Relaxed structures: P3121 GeO2(10-10) on R-3 MgPdF6(0001)

3 cells of GeO2(10-10) on 4 of MgPdF6(0001), with [1-210] along [11-20]; the film is strained by −0.7% and −1.4% in the plane and +1.1% along its normal. The learned potential PET-MAD placed the film on the substrate, for up to three pairs of terminations. DFT then relaxed up to 6 Å on each side of the interface, with the rest of the substrate held and the rest of the film rigid, and the same atoms of each slab alone.

The interface (96 F, 45 Ge, 16 Mg, 90 O and 16 Pd atoms), relaxed in r2SCAN+rVV10:
263
Lattice="-2.4295 4.208 0 -14.577 -8.416 0 0 0 53.76" pbc="T T F"
F -13.977 -4.332 7.134
F -6.688 -0.124 7.134
F -13.829 -6.977 7.197
F -11.162 -5.635 7.163
F -8.867 -4.22 7.245
F -6.54 -2.769 7.197
F -11.267 -2.662 7.189
F -8.928 -1.497 7.208
F -3.874 -1.427 7.163
F -1.579 -0.012 7.245
F -3.978 1.546 7.189
F -1.639 2.712 7.208
Mg -12.105 -6.982 8.121
Mg -4.817 -2.774 8.121
Pd -14.713 -5.688 8.264
Pd -7.424 -1.48 8.264
Pd -12.02 -1.354 8.268
Pd -4.731 2.854 8.268
F -12.985 -5.646 9.335
F -15.412 -4.194 9.342
F -12.954 -2.844 9.326
F -5.697 -1.438 9.335
F -8.123 0.014 9.342
F -5.665 1.364 9.326
F -15.377 -7.003 9.482
F -10.534 -4.3 9.451
F -8.089 -2.795 9.482
F -10.514 -1.361 9.457
F -3.245 -0.092 9.451
F -3.226 2.847 9.457
Mg -12.112 -4.2 10.589
Mg -7.314 -4.216 10.628
Mg -4.823 0.008 10.589
Mg -0.026 -0.008 10.628
F -13.704 -7.062 11.726
F -11.412 -5.641 11.726
F -13.757 -4.128 11.726
F -8.898 -4.128 11.726
F -11.274 -2.854 11.726
F -6.415 -2.854 11.726
F -8.982 -1.433 11.726
F -4.123 -1.433 11.726
F -6.468 0.08 11.726
F -1.609 0.08 11.726
F -3.986 1.354 11.726
F -1.694 2.775 11.726
Pd -12.148 -7.013 12.841
Pd -9.718 -2.805 12.841
Pd -4.859 -2.805 12.841
Pd -2.429 1.403 12.841
F -12.968 -5.69 13.957
F -15.313 -4.177 13.957
F -10.454 -4.177 13.957
F -13.021 -2.756 13.957
F -8.162 -2.756 13.957
F -10.538 -1.482 13.957
F -5.679 -1.482 13.957
F -8.024 0.031 13.957
F -3.165 0.031 13.957
F -5.732 1.451 13.957
F -0.874 1.452 13.957
F -3.25 2.726 13.957
Mg -14.577 -5.611 15.095
Mg -9.718 -5.611 15.095
Mg -7.288 -1.403 15.095
Mg -2.429 -1.403 15.095
F -13.841 -7.044 16.233
F -16.186 -5.531 16.233
F -11.327 -5.531 16.233
F -13.703 -4.257 16.233
F -8.845 -4.257 16.233
F -11.412 -2.836 16.233
F -6.553 -2.836 16.233
F -8.898 -1.323 16.233
F -4.039 -1.323 16.233
F -6.415 -0.049 16.233
F -1.556 -0.049 16.233
F -4.123 1.372 16.233
Pd -12.148 -4.208 17.348
Pd -7.288 -4.208 17.348
Pd -4.859 0 17.348
Pd 0 0 17.348
F -12.89 -5.579 18.447
F -5.696 1.321 18.449
F -15.453 -4.16 18.46
F -10.588 -4.164 18.452
F -12.969 -2.905 18.478
F -8.102 -2.884 18.462
F -10.427 -1.365 18.487
F -5.599 -1.367 18.455
F -8.171 0.047 18.461
F -3.303 0.044 18.464
F -0.818 1.32 18.461
F -3.155 2.845 18.477
Mg -12.162 -6.989 19.634
Mg -9.701 -2.841 19.623
Mg -4.89 -2.792 19.631
Mg -2.41 1.381 19.615
F -13.773 -6.997 20.733
F -11.251 -5.642 20.722
F -13.833 -4.312 20.736
F -11.305 -2.71 20.75
F -6.586 -0.022 20.72
F -4.107 1.463 20.663
F -8.923 -4.211 20.797
F -6.479 -2.707 20.788
F -8.821 -1.42 20.816
F -4.013 -1.375 20.771
F -1.606 2.699 20.832
F -1.688 -0.02 20.879
Pd -14.573 -5.645 21.884
Pd -12.106 -1.394 21.884
Pd -7.316 -1.367 21.927
Pd -4.869 2.721 21.862
F -12.96 -5.656 22.92
F -5.612 1.28 22.871
F -15.387 -4.415 23.022
F -12.899 -2.742 22.975
F -10.616 -1.41 23
F -3.38 2.477 23.044
F -10.471 -4.34 23.102
F -3.161 -0.248 23.141
F -7.95 -0.076 23.106
F -7.832 -2.649 23.169
Mg -12.205 -4.236 23.964
Mg -4.204 0.962 24.194
F -14.77 -6.66 24.695
F -5.308 -0.622 24.866
O -13.572 -4.068 25.347
O -11.069 -3.187 25.598
O -4.669 2.111 25.615
O -8.021 -4.268 25.667
O -7.456 0.57 25.961
Ge -15.457 -6.363 26.241
O -2.035 3.345 26.152
Ge -9.68 -4.067 26.259
O -10.544 -5.569 26.399
Ge -12.726 -3.087 26.444
Ge -6.148 -0.483 26.421
Ge -6.662 -3.656 26.622
O -1.865 0.626 26.557
Ge -3.743 3.156 26.58
O -6.944 -1.953 26.881
O -4.765 -0.179 27.426
O -14.25 -6.104 27.476
O -9.333 -3.273 27.759
O -13.14 -3.502 28.105
O -8.914 -0.305 28.14
O -3.857 2.571 28.256
Ge -14.199 -4.802 28.644
Ge -9.491 -1.851 28.714
Ge -4.605 1.054 28.673
O -15.851 -4.362 29.049
O -11.181 -1.638 29.058
O -6.305 1.254 29.055
O -3.658 0.418 30.001
O -13.346 -5.309 30.086
O -8.531 -2.37 30.063
O -10.658 -4.286 30.402
O -5.812 -1.49 30.382
O -0.949 1.264 30.351
Ge -16.668 -4.109 30.572
Ge -11.857 -1.284 30.616
Ge -6.997 1.527 30.618
Ge -12.27 -4.337 31.07
Ge -7.411 -1.532 31.07
Ge -2.552 1.273 31.07
O -12.673 -2.662 31.308
O -7.814 0.144 31.308
O -2.955 2.949 31.308
O -15.404 -3.563 31.65
O -10.545 -0.757 31.65
O -5.686 2.048 31.65
O -12.37 -5.107 32.628
O -7.511 -2.302 32.628
O -2.652 0.503 32.628
Ge -13.078 -6.662 32.99
Ge -8.219 -3.857 32.99
Ge -3.36 -1.051 32.99
O -14.782 -6.492 33.351
O -9.923 -3.686 33.351
O -5.064 -0.881 33.351
O -14.593 -3.081 34.331
O -9.734 -0.276 34.331
O -4.875 2.529 34.331
O -11.888 -2.217 34.672
O -7.029 0.588 34.672
O -2.17 3.394 34.672
Ge -15.49 -6.2 34.916
Ge -10.631 -3.394 34.916
Ge -5.772 -0.589 34.916
Ge -13.485 -2.233 35.383
Ge -8.626 0.572 35.383
Ge -3.767 3.377 35.383
O -11.459 -4.765 35.621
O -6.6 -1.96 35.621
O -1.741 0.845 35.621
O -14.189 -5.667 35.963
O -9.33 -2.861 35.963
O -4.471 -0.056 35.963
O -13.584 -3.003 36.941
O -8.725 -0.198 36.941
O -3.867 2.607 36.941
Ge -14.293 -4.558 37.303
Ge -9.434 -1.753 37.303
Ge -4.575 1.053 37.303
O -15.996 -4.388 37.663
O -11.137 -1.582 37.663
O -6.278 1.223 37.663
O -13.379 -5.185 38.644
O -8.52 -2.38 38.644
O -3.661 0.425 38.644
O -10.673 -4.321 38.985
O -5.814 -1.516 38.985
O -0.955 1.29 38.985
Ge -16.705 -4.096 39.229
Ge -11.846 -1.29 39.229
Ge -6.987 1.515 39.229
Ge -12.27 -4.337 39.696
Ge -7.411 -1.532 39.696
Ge -2.552 1.273 39.696
O -12.673 -2.662 39.934
O -7.814 0.144 39.934
O -2.955 2.949 39.934
O -15.404 -3.563 40.276
O -10.545 -0.757 40.276
O -5.686 2.048 40.276
O -12.376 -5.109 41.253
O -7.517 -2.304 41.253
O -2.658 0.502 41.253
Ge -13.073 -6.667 41.619
Ge -8.215 -3.861 41.619
Ge -3.356 -1.056 41.619
O -14.774 -6.489 41.993
O -9.915 -3.683 41.993
O -5.056 -0.878 41.993
O -14.616 -3.121 42.964
O -9.757 -0.316 42.964
O -4.898 2.489 42.964
O -11.903 -2.213 43.358
O -7.044 0.593 43.358
O -2.185 3.398 43.358
Ge -15.536 -6.252 43.536
Ge -10.677 -3.447 43.536
Ge -5.817 -0.641 43.536
Ge -13.51 -2.267 44.035
Ge -8.651 0.539 44.035
Ge -3.792 3.344 44.035
O -11.548 -4.81 44.167
O -6.689 -2.005 44.167
O -1.83 0.801 44.167
O -14.354 -5.638 44.683
O -9.495 -2.833 44.683
O -4.636 -0.027 44.683
O -13.692 -3.084 45.563
O -8.833 -0.279 45.563
O -3.974 2.527 45.563
Ge -14.897 -4.325 45.72
Ge -10.038 -1.52 45.72
Ge -5.179 1.285 45.72
O -16.269 -4.265 46.586
O -11.41 -1.46 46.586
O -6.551 1.345 46.586

The strained slab of P3121 GeO2(10-10) alone (45 Ge and 90 O atoms), relaxed in r2SCAN+rVV10:
135
Lattice="-2.4295 4.208 0 -14.577 -8.416 0 0 0 34.56" pbc="T T F"
O -4.399 2.536 6.787
O -13.687 -4.637 6.861
O -1.181 1.164 7.037
O -8.081 -4.173 7.209
O -11.102 -3.303 7.223
Ge -14.974 -5.781 7.536
Ge -3.43 3.625 7.549
O -10.608 -5.836 7.642
O -16.247 -4.615 7.687
O -7.655 0.619 7.729
Ge -9.788 -4.302 7.786
Ge -12.799 -3.399 7.754
Ge -6.898 -3.498 8.353
O -4.806 0.122 8.676
Ge -6.524 -0.134 8.819
O -6.97 -1.832 8.939
O -14.278 -6.19 9.102
O -9.292 -3.406 9.251
O -13.181 -3.593 9.462
O -3.803 2.985 9.48
O -9.017 -0.324 9.762
Ge -4.377 1.42 9.826
Ge -14.225 -4.83 10.161
Ge -9.541 -1.962 10.185
O -6.289 1.127 10.371
O -15.851 -4.327 10.511
O -11.234 -1.736 10.477
O -3.658 0.635 11.245
O -8.548 -2.413 11.533
O -13.354 -5.33 11.575
O -10.661 -4.284 11.794
O -5.803 -1.506 11.768
O -0.946 1.288 11.803
Ge -16.684 -4.097 12.003
Ge -11.868 -1.283 12.035
Ge -6.98 1.505 11.997
Ge -12.272 -4.334 12.479
Ge -7.413 -1.529 12.479
Ge -2.554 1.277 12.479
O -12.675 -2.658 12.717
O -7.816 0.147 12.717
O -2.958 2.953 12.717
O -15.406 -3.559 13.058
O -10.547 -0.754 13.058
O -5.688 2.051 13.058
O -12.372 -5.104 14.037
O -7.513 -2.299 14.037
O -2.654 0.507 14.037
Ge -13.08 -6.659 14.399
Ge -8.221 -3.853 14.399
Ge -3.362 -1.048 14.399
O -14.784 -6.488 14.759
O -9.925 -3.683 14.759
O -5.066 -0.878 14.759
O -14.595 -3.078 15.739
O -9.737 -0.273 15.739
O -4.878 2.533 15.739
O -11.89 -2.214 16.08
O -7.031 0.592 16.08
O -2.172 3.397 16.08
Ge -15.493 -6.196 16.325
Ge -10.634 -3.391 16.325
Ge -5.775 -0.586 16.325
Ge -13.487 -2.23 16.791
Ge -8.628 0.575 16.791
Ge -3.769 3.381 16.791
O -11.461 -4.762 17.03
O -6.602 -1.957 17.03
O -1.743 0.849 17.03
O -14.191 -5.663 17.371
O -9.332 -2.858 17.371
O -4.473 -0.053 17.371
O -13.587 -3 18.35
O -8.728 -0.195 18.35
O -3.869 2.611 18.35
Ge -14.295 -4.555 18.712
Ge -9.436 -1.749 18.712
Ge -4.577 1.056 18.712
O -15.998 -4.384 19.072
O -11.139 -1.579 19.072
O -6.281 1.226 19.072
O -13.381 -5.182 20.052
O -8.522 -2.377 20.052
O -3.663 0.429 20.052
O -10.676 -4.318 20.393
O -5.817 -1.512 20.393
O -0.958 1.293 20.393
Ge -16.707 -4.092 20.638
Ge -11.848 -1.287 20.638
Ge -6.989 1.518 20.638
Ge -12.272 -4.334 21.105
Ge -7.413 -1.529 21.105
Ge -2.554 1.277 21.105
O -12.675 -2.658 21.343
O -7.816 0.147 21.343
O -2.958 2.953 21.343
O -15.406 -3.559 21.684
O -10.547 -0.754 21.684
O -5.688 2.051 21.684
O -12.378 -5.106 22.661
O -7.519 -2.3 22.661
O -2.66 0.505 22.661
Ge -13.076 -6.663 23.027
Ge -8.217 -3.858 23.027
Ge -3.358 -1.053 23.027
O -14.776 -6.485 23.401
O -9.917 -3.68 23.401
O -5.058 -0.875 23.401
O -14.618 -3.118 24.372
O -9.759 -0.313 24.372
O -4.9 2.493 24.372
O -11.905 -2.21 24.766
O -7.046 0.596 24.766
O -2.188 3.401 24.766
Ge -15.538 -6.249 24.944
Ge -10.679 -3.443 24.944
Ge -5.82 -0.638 24.944
Ge -13.512 -2.263 25.444
Ge -8.653 0.542 25.444
Ge -3.795 3.347 25.444
O -11.55 -4.807 25.575
O -6.691 -2.001 25.575
O -1.832 0.804 25.575
O -14.356 -5.635 26.092
O -9.497 -2.829 26.092
O -4.638 -0.024 26.092
O -13.694 -3.081 26.971
O -8.835 -0.275 26.971
O -3.976 2.53 26.971
Ge -14.899 -4.322 27.128
Ge -10.04 -1.517 27.128
Ge -5.181 1.289 27.128
O -16.271 -4.262 27.994
O -11.412 -1.457 27.994
O -6.553 1.349 27.994

The interface (96 F, 45 Ge, 16 Mg, 90 O and 16 Pd atoms), relaxed in r2SCAN+rVV10:
263
Lattice="-2.4295 4.208 0 -14.577 -8.416 0 0 0 51.2" pbc="T T F"
F -13.829 -6.977 6.616
F -11.162 -5.635 6.582
F -13.977 -4.332 6.553
F -6.54 -2.769 6.616
F -11.267 -2.662 6.608
F -8.928 -1.497 6.627
F -3.874 -1.427 6.582
F -6.688 -0.124 6.553
F -3.978 1.546 6.608
F -1.639 2.712 6.627
F -8.867 -4.22 6.664
F -1.579 -0.012 6.664
Mg -12.105 -6.982 7.54
Mg -4.817 -2.774 7.54
Pd -14.713 -5.688 7.683
Pd -7.424 -1.48 7.683
Pd -12.02 -1.354 7.687
Pd -4.731 2.854 7.687
F -12.954 -2.844 8.745
F -5.665 1.364 8.745
F -12.985 -5.646 8.754
F -15.412 -4.194 8.761
F -5.697 -1.438 8.754
F -8.123 0.014 8.761
F -15.377 -7.003 8.902
F -10.534 -4.3 8.87
F -8.089 -2.795 8.902
F -10.514 -1.361 8.876
F -3.245 -0.092 8.87
F -3.226 2.847 8.876
Mg -12.112 -4.2 10.008
Mg -7.314 -4.216 10.047
Mg -4.823 0.008 10.008
Mg -0.026 -0.008 10.047
F -13.704 -7.062 11.145
F -11.412 -5.641 11.145
F -13.757 -4.128 11.145
F -8.898 -4.128 11.145
F -11.274 -2.854 11.145
F -6.415 -2.854 11.145
F -8.982 -1.433 11.145
F -4.123 -1.433 11.145
F -6.468 0.08 11.145
F -1.609 0.08 11.145
F -3.986 1.354 11.145
F -1.694 2.775 11.145
Pd -12.148 -7.013 12.26
Pd -9.718 -2.805 12.26
Pd -4.859 -2.805 12.26
Pd -2.429 1.403 12.26
F -12.968 -5.69 13.376
F -15.313 -4.177 13.376
F -10.454 -4.177 13.376
F -13.021 -2.756 13.376
F -8.162 -2.756 13.376
F -10.538 -1.482 13.376
F -5.679 -1.482 13.376
F -8.024 0.031 13.376
F -3.165 0.031 13.376
F -5.732 1.451 13.376
F -0.874 1.452 13.376
F -3.25 2.726 13.376
Mg -14.577 -5.611 14.514
Mg -9.718 -5.611 14.514
Mg -7.288 -1.403 14.514
Mg -2.429 -1.403 14.514
F -13.841 -7.044 15.652
F -16.186 -5.531 15.652
F -11.327 -5.531 15.652
F -13.703 -4.257 15.652
F -8.845 -4.257 15.652
F -11.412 -2.836 15.652
F -6.553 -2.836 15.652
F -8.898 -1.323 15.652
F -4.039 -1.323 15.652
F -6.415 -0.049 15.652
F -1.556 -0.049 15.652
F -4.123 1.372 15.652
Pd -12.148 -4.208 16.767
Pd -7.288 -4.208 16.767
Pd -4.859 0 16.767
Pd 0 0 16.767
F -3.284 0.052 17.848
F -12.878 -5.585 17.883
F -15.451 -4.191 17.88
F -10.626 -4.119 17.929
F -12.961 -2.901 17.901
F -8.141 -2.907 17.885
F -10.466 -1.358 17.9
F -5.593 -1.364 17.872
F -8.166 0.046 17.875
F -5.671 1.324 17.874
F -0.801 1.337 17.873
F -3.155 2.835 17.875
Mg -14.592 -2.841 18.994
Mg -2.434 1.379 19.004
Mg -4.853 -2.787 19.068
Mg -9.715 -2.735 19.095
F -11.239 -5.706 20.124
F -13.869 -4.359 20.126
F -6.498 -2.683 20.077
F -3.902 -1.334 20.063
F -1.537 -0.033 20.076
F -13.761 -7.04 20.174
F -6.521 0.063 20.223
F -4.027 1.477 20.169
F -9.074 -4.236 20.282
F -8.882 -1.419 20.265
F -1.563 2.664 20.254
F -11.338 -2.641 20.436
Pd -2.35 -1.319 21.216
Pd -14.539 -5.696 21.29
Pd -7.266 -1.386 21.308
Pd -9.851 -5.514 21.442
F -3.083 0.107 22.247
F -12.939 -5.525 22.302
F -7.948 -2.794 22.318
F -5.629 -1.333 22.332
F -15.181 -4.295 22.429
F -5.656 1.688 22.431
F -3.324 2.859 22.414
F -10.759 -4.155 22.519
F -7.988 -0.146 22.514
F -15.12 -7.093 22.61
F -13.065 -2.576 22.695
F -11.187 -0.996 23.107
Mg -4.772 0.168 23.101
Mg -13.54 -4.178 23.648
Ge -10.015 -4.398 24.32
O -9.555 -2.75 24.421
Ge -15.111 -7.005 24.526
O -14.351 -5.533 24.721
O -11.771 -4.626 24.683
O -2.195 0.948 24.655
O -6.886 -1.768 24.756
O -4.671 0.098 25.015
O -16.516 -3.958 25.366
Ge -8.43 -1.96 25.513
O -9.386 -5.362 25.653
Ge -5.578 -1.187 25.751
O -13.755 -3.364 25.901
O -4.412 -2.474 26.042
O -9.126 -0.443 25.983
Ge -3.023 1.068 26.207
Ge -12.498 -4.545 26.312
O -4.046 2.479 26.271
Ge -15.397 -3.387 26.6
Ge -8.241 -4.627 26.794
O -8.517 -2.927 27.001
Ge -3.152 -1.807 27.07
O -13.103 -5.932 27.152
O -1.562 1.637 27.153
O -11.224 -3.845 27.273
O -6.423 -0.976 27.269
O -3.551 -0.134 27.384
O -15.5 -4.226 28.114
O -10.785 -1.211 28.34
O -5.746 1.573 28.582
Ge -1.64 2.649 28.565
Ge -11.373 -2.822 28.668
Ge -6.508 -0.002 28.677
O -13.083 -2.756 29.008
O -8.217 0.088 29.009
O -3.315 2.904 29.017
O -15.327 -6.339 29.976
O -10.468 -3.534 29.976
O -5.609 -0.729 29.976
O -12.622 -5.475 30.317
O -7.763 -2.67 30.317
O -2.904 0.136 30.317
Ge -13.794 -2.444 30.562
Ge -8.935 0.361 30.562
Ge -4.076 3.167 30.562
Ge -14.218 -5.491 31.029
Ge -9.359 -2.686 31.029
Ge -4.5 0.12 31.029
O -14.622 -3.815 31.267
O -9.763 -1.01 31.267
O -4.904 1.795 31.267
O -12.493 -1.911 31.608
O -7.634 0.894 31.608
O -2.775 3.7 31.608
O -14.318 -6.261 32.587
O -9.459 -3.456 32.587
O -4.6 -0.65 32.587
Ge -10.167 -5.01 32.949
Ge -5.308 -2.205 32.949
Ge -0.449 0.6 32.949
O -11.871 -4.84 33.309
O -7.012 -2.035 33.309
O -2.153 0.77 33.309
O -16.542 -4.235 34.289
O -11.683 -1.43 34.289
O -6.824 1.376 34.289
O -13.836 -3.371 34.63
O -8.977 -0.566 34.63
O -4.118 2.24 34.63
Ge -12.58 -4.548 34.875
Ge -7.721 -1.743 34.875
Ge -2.862 1.063 34.875
Ge -15.433 -3.387 35.342
Ge -10.574 -0.582 35.342
Ge -5.715 2.224 35.342
O -13.407 -5.919 35.58
O -8.548 -3.114 35.58
O -3.689 -0.309 35.58
O -11.278 -4.015 35.921
O -6.419 -1.21 35.921
O -1.561 1.595 35.921
O -15.533 -4.157 36.9
O -10.674 -1.352 36.9
O -5.815 1.453 36.9
Ge -11.382 -2.906 37.262
Ge -6.523 -0.101 37.262
Ge -1.664 2.704 37.262
O -13.086 -2.736 37.622
O -8.227 0.069 37.622
O -3.368 2.874 37.622
O -15.327 -6.339 38.602
O -10.468 -3.534 38.602
O -5.609 -0.729 38.602
O -12.622 -5.475 38.943
O -7.763 -2.67 38.943
O -2.904 0.136 38.943
Ge -13.794 -2.444 39.188
Ge -8.935 0.361 39.188
Ge -4.076 3.167 39.188
Ge -14.222 -5.49 39.651
Ge -9.363 -2.684 39.651
Ge -4.504 0.121 39.651
O -14.615 -3.813 39.902
O -9.756 -1.008 39.902
O -4.897 1.798 39.902
O -12.494 -1.94 40.242
O -7.635 0.865 40.242
O -2.776 3.67 40.242
O -14.344 -6.267 41.206
O -9.485 -3.461 41.206
O -4.626 -0.656 41.206
Ge -10.166 -5.031 41.575
Ge -5.307 -2.226 41.575
Ge -0.448 0.58 41.575
O -11.819 -5.001 42.091
O -6.96 -2.195 42.091
O -2.101 0.61 42.091
O -16.268 -4.221 42.764
O -11.409 -1.415 42.764
O -6.55 1.39 42.764
Ge -12.8 -7.331 43.548
Ge -7.941 -4.526 43.548
O -13.548 -3.306 43.481
Ge -3.082 -1.721 43.548
O -8.689 -0.501 43.481
O -3.83 2.304 43.481
Ge -12.194 -4.443 43.784
Ge -7.335 -1.638 43.784
Ge -2.477 1.167 43.784
O -13.215 -5.863 44.279
O -8.356 -3.057 44.279
O -3.497 -0.252 44.279
O -10.878 -3.915 44.618
O -6.019 -1.11 44.618
O -1.16 1.695 44.618

The strained slab of P3121 GeO2(10-10) alone (45 Ge and 90 O atoms), relaxed in r2SCAN+rVV10:
135
Lattice="-2.4295 4.208 0 -14.577 -8.416 0 0 0 33.6" pbc="T T F"
O -11.931 -4.644 6.844
O -7.071 -1.838 6.844
O -2.213 0.967 6.844
O -14.633 -5.594 6.864
O -9.774 -2.789 6.864
O -4.915 0.017 6.864
Ge -15.44 -6.859 7.766
Ge -13.391 -4.758 7.778
Ge -10.581 -4.054 7.766
Ge -8.532 -1.953 7.778
Ge -5.722 -1.248 7.766
Ge -3.673 0.853 7.778
O -14.234 -8.066 8.136
O -9.375 -5.261 8.136
O -4.516 -2.455 8.136
O -13.944 -3.184 8.248
O -9.085 -0.379 8.248
O -4.226 2.426 8.248
Ge -12.988 -7.353 9.178
Ge -8.129 -4.548 9.178
Ge -3.27 -1.742 9.178
O -13.309 -5.646 9.316
O -11.273 -3.681 9.336
O -8.45 -2.841 9.316
O -6.415 -0.875 9.336
O -3.591 -0.035 9.316
O -1.556 1.93 9.336
O -15.525 -3.977 10.69
O -10.666 -1.172 10.69
O -5.807 1.633 10.689
Ge -11.37 -2.785 10.809
Ge -6.511 0.02 10.809
Ge -1.652 2.826 10.809
O -13.077 -2.683 11.147
O -8.218 0.122 11.147
O -3.359 2.927 11.147
O -15.344 -6.328 12.124
O -10.485 -3.523 12.124
O -5.626 -0.718 12.124
O -12.639 -5.464 12.465
O -7.78 -2.659 12.465
O -2.921 0.147 12.465
Ge -13.811 -2.433 12.71
Ge -8.952 0.372 12.71
Ge -4.093 3.177 12.71
Ge -14.235 -5.48 13.177
Ge -9.376 -2.675 13.177
Ge -4.517 0.13 13.177
O -14.639 -3.805 13.415
O -9.78 -0.999 13.415
O -4.92 1.806 13.415
O -12.51 -1.9 13.756
O -7.651 0.905 13.756
O -2.792 3.71 13.756
O -14.335 -6.25 14.735
O -9.476 -3.445 14.735
O -4.617 -0.64 14.735
Ge -10.184 -5 15.097
Ge -5.325 -2.194 15.097
Ge -0.466 0.611 15.097
O -11.888 -4.829 15.457
O -7.029 -2.024 15.457
O -2.17 0.781 15.457
O -16.558 -4.224 16.437
O -11.7 -1.419 16.437
O -6.84 1.386 16.437
O -13.853 -3.36 16.778
O -8.994 -0.555 16.778
O -4.135 2.251 16.778
Ge -12.597 -4.537 17.023
Ge -7.738 -1.732 17.023
Ge -2.879 1.073 17.023
Ge -15.45 -3.376 17.49
Ge -10.591 -0.571 17.49
Ge -5.732 2.234 17.49
O -13.424 -5.909 17.728
O -8.565 -3.103 17.728
O -3.706 -0.298 17.728
O -11.295 -4.004 18.069
O -6.436 -1.199 18.069
O -1.577 1.606 18.069
O -15.55 -4.146 19.048
O -10.691 -1.341 19.048
O -5.832 1.464 19.048
Ge -11.399 -2.896 19.41
Ge -6.54 -0.09 19.41
Ge -1.681 2.715 19.41
O -13.102 -2.725 19.77
O -8.243 0.08 19.77
O -3.385 2.885 19.77
O -15.344 -6.328 20.75
O -10.485 -3.523 20.75
O -5.626 -0.718 20.75
O -12.639 -5.464 21.091
O -7.78 -2.659 21.091
O -2.921 0.147 21.091
Ge -13.811 -2.433 21.336
Ge -8.952 0.372 21.336
Ge -4.093 3.177 21.336
Ge -14.239 -5.479 21.799
Ge -9.38 -2.674 21.799
Ge -4.521 0.132 21.799
O -14.632 -3.802 22.05
O -9.773 -0.997 22.05
O -4.914 1.809 22.05
O -12.51 -1.929 22.39
O -7.651 0.876 22.39
O -2.792 3.681 22.39
O -14.361 -6.256 23.354
O -9.502 -3.451 23.354
O -4.643 -0.645 23.354
Ge -10.183 -5.02 23.723
Ge -5.324 -2.215 23.723
Ge -0.465 0.591 23.723
O -11.836 -4.99 24.239
O -6.977 -2.185 24.239
O -2.118 0.621 24.239
O -16.285 -4.21 24.912
O -11.425 -1.404 24.912
O -6.567 1.401 24.912
O -13.565 -3.295 25.629
O -8.706 -0.49 25.629
O -3.847 2.315 25.629
Ge -12.817 -7.321 25.696
Ge -7.958 -4.515 25.696
Ge -3.099 -1.71 25.696
Ge -12.211 -4.433 25.932
Ge -7.352 -1.627 25.932
Ge -2.493 1.178 25.932
O -13.232 -5.852 26.427
O -8.373 -3.046 26.427
O -3.514 -0.241 26.427
O -10.895 -3.904 26.767
O -6.036 -1.099 26.767
O -1.177 1.706 26.767
